Relaxed crystal structures

TbAgAs2 (P4/nmm), relaxed in r2SCAN+rVV10:
{"group": "P4/nmm", "origin": 2, "cell": {"a": 3.946, "c": 10.381}, "sites": [["Tb", "2c", 0.25, 0.25, 0.276], ["Ag", "2a", 0.75, 0.25, 0], ["As", "2b", 0.75, 0.25, 0.5], ["As", "2c", 0.25, 0.25, 0.8153]]}

BaSrAg2 (P4/nmm), relaxed in r2SCAN+rVV10:
{"group": "P4/nmm", "origin": 2, "cell": {"a": 3.958, "c": 17.922}, "sites": [["Sr", "2c", 0.25, 0.25, 0.1452], ["Ag", "2a", 0.75, 0.25, 0], ["Ag", "2b", 0.75, 0.25, 0.5], ["Ba", "2c", 0.25, 0.25, 0.6544]]}

LaAgAs2 (P4/nmm), relaxed in r2SCAN+rVV10:
{"group": "P4/nmm", "origin": 2, "cell": {"a": 4.075, "c": 10.763}, "sites": [["La", "2c", 0.25, 0.25, 0.2697], ["Ag", "2a", 0.75, 0.25, 0], ["As", "2b", 0.75, 0.25, 0.5], ["As", "2c", 0.25, 0.25, 0.8298]]}

CsAgTe2 (P4/nmm), relaxed in r2SCAN+rVV10:
{"group": "P4/nmm", "origin": 2, "cell": {"a": 4.474, "c": 14.128}, "sites": [["Cs", "2c", 0.25, 0.25, 0.2701], ["Ag", "2a", 0.75, 0.25, 0], ["Te", "2b", 0.75, 0.25, 0.5], ["Te", "2c", 0.25, 0.25, 0.8767]]}

CsAgPoTe (P4/nmm), relaxed in r2SCAN+rVV10:
{"group": "P4/nmm", "origin": 2, "cell": {"a": 4.496, "c": 14.5}, "sites": [["Cs", "2c", 0.25, 0.25, 0.2803], ["Ag", "2a", 0.75, 0.25, 0], ["Te", "2b", 0.75, 0.25, 0.5], ["Po", "2c", 0.25, 0.25, 0.8726]]}

CsAgPoTe (P4/nmm), relaxed in r2SCAN+rVV10:
{"group": "P4/nmm", "origin": 2, "cell": {"a": 4.603, "c": 13.921}, "sites": [["Cs", "2c", 0.25, 0.25, 0.2583], ["Ag", "2a", 0.75, 0.25, 0], ["Po", "2b", 0.75, 0.25, 0.5], ["Te", "2c", 0.25, 0.25, 0.8792]]}

CsAgTe2 (P4/nmm), relaxed in r2SCAN:
{"group": "P4/nmm", "origin": 2, "cell": {"a": 4.502, "c": 14.35}, "sites": [["Cs", "2c", 0.25, 0.25, 0.2704], ["Ag", "2a", 0.75, 0.25, 0], ["Te", "2b", 0.75, 0.25, 0.5], ["Te", "2c", 0.25, 0.25, 0.8787]]}
